Relaxed structures: Im-3m Cr(111) on P63/mmc Zn(0001)

3 cells of Cr(111) on 7 of Zn(0001), with [1-21] along [5-4-10]; the film is strained by −3.8% and −3.8% in the plane and +4.2% along its normal. The learned potential PET-MAD placed the film on the substrate, for up to three pairs of terminations. DFT then relaxed up to 6 Å on each side of the interface, with the rest of the substrate held and the rest of the film rigid, and the same atoms of each slab alone.

The interface (Cr42Zn35), relaxed in r2SCAN+rVV10:
77
Lattice="-1.3139 6.8271 0 -5.2555 -4.5514 0 0 0 35.84" pbc="T T F"
Zn -5.263 -1.517 6.612
Zn -2.636 -1.517 6.612
Zn -3.95 0.759 6.612
Zn -1.322 0.759 6.612
Zn -5.263 3.034 6.612
Zn -2.636 3.034 6.612
Zn -1.322 5.31 6.612
Zn -5.261 -3.035 8.99
Zn -3.947 -0.759 8.99
Zn -1.319 -0.759 8.99
Zn -5.261 1.516 8.99
Zn -2.633 1.516 8.99
Zn -3.947 3.792 8.99
Zn -1.319 3.792 8.99
Zn -5.255 -1.517 11.286
Zn -2.628 -1.517 11.286
Zn -3.942 0.759 11.286
Zn -1.314 0.759 11.286
Zn -5.255 3.034 11.286
Zn -2.628 3.034 11.286
Zn -1.314 5.31 11.286
Zn -3.7 -0.817 13.46
Zn -5.462 1.371 13.465
Zn -2.7 1.778 13.465
Zn -2.639 4.561 13.535
Zn -5.266 -3.005 13.642
Zn -5.731 -0.725 14.959
Zn -1.738 -0.006 14.959
Zn -4.371 3.088 14.96
Zn -3.516 -1.497 15.972
Zn -6.138 1.555 15.977
Zn -2.185 2.304 15.969
Zn -3.947 0.789 16.813
Zn -2.635 4.581 16.817
Zn -5.262 -3.004 16.851
Cr -5.705 -0.724 17.755
Cr -1.759 0.025 17.755
Cr -4.381 3.066 17.754
Cr -3.512 -1.486 18.587
Cr -6.135 1.548 18.589
Cr -2.196 2.303 18.588
Cr -5.262 -3.005 19.497
Cr -3.948 0.789 19.489
Cr -2.634 4.582 19.494
Cr -5.7 -0.728 20.327
Cr -1.759 0.029 20.327
Cr -4.385 3.064 20.326
Cr -3.51 -1.486 21.201
Cr -6.136 1.547 21.201
Cr -2.197 2.305 21.201
Cr -5.261 -3.004 22.066
Cr -3.947 0.789 22.066
Cr -2.634 4.582 22.066
Cr -5.7 -0.729 22.931
Cr -1.758 0.03 22.931
Cr -4.386 3.065 22.931
Cr -3.51 -1.487 23.778
Cr -6.137 1.547 23.778
Cr -2.196 2.306 23.778
Cr -5.261 -3.004 24.665
Cr -3.947 0.789 24.665
Cr -2.634 4.581 24.665
Cr -5.699 -0.729 25.553
Cr -1.758 0.03 25.553
Cr -4.385 3.064 25.553
Cr -3.51 -1.487 26.44
Cr -6.137 1.547 26.44
Cr -2.196 2.306 26.44
Cr -5.261 -3.004 27.328
Cr -3.947 0.789 27.328
Cr -2.634 4.581 27.328
Cr -5.699 -0.729 28.215
Cr -1.758 0.03 28.215
Cr -4.385 3.064 28.215
Cr -3.51 -1.487 29.103
Cr -6.137 1.547 29.103
Cr -2.196 2.306 29.103

The strained slab of Im-3m Cr(111) alone (Cr42), relaxed in r2SCAN+rVV10:
42
Lattice="-1.3139 6.8271 0 -5.2555 -4.5514 0 0 0 25.6" pbc="T T F"
Cr -5.7 -0.727 7.127
Cr -1.758 0.031 7.127
Cr -4.386 3.066 7.127
Cr -3.51 -1.486 8.111
Cr -6.138 1.548 8.111
Cr -2.196 2.307 8.111
Cr -5.262 -3.003 8.82
Cr -3.948 0.79 8.82
Cr -2.634 4.583 8.82
Cr -5.7 -0.727 9.792
Cr -1.758 0.031 9.792
Cr -4.386 3.066 9.792
Cr -3.511 -1.486 10.639
Cr -6.138 1.548 10.639
Cr -2.197 2.307 10.639
Cr -5.262 -3.003 11.512
Cr -3.948 0.79 11.512
Cr -2.634 4.583 11.512
Cr -5.7 -0.727 12.388
Cr -1.758 0.031 12.388
Cr -4.386 3.066 12.388
Cr -3.51 -1.486 13.244
Cr -6.138 1.548 13.244
Cr -2.196 2.307 13.244
Cr -5.262 -3.003 14.131
Cr -3.948 0.79 14.131
Cr -2.634 4.583 14.131
Cr -5.7 -0.727 15.019
Cr -1.758 0.031 15.019
Cr -4.386 3.066 15.019
Cr -3.51 -1.486 15.906
Cr -6.138 1.548 15.906
Cr -2.196 2.307 15.906
Cr -5.262 -3.003 16.794
Cr -3.948 0.79 16.794
Cr -2.634 4.583 16.794
Cr -5.7 -0.727 17.681
Cr -1.758 0.031 17.681
Cr -4.386 3.066 17.681
Cr -3.51 -1.486 18.569
Cr -6.138 1.548 18.569
Cr -2.196 2.307 18.569
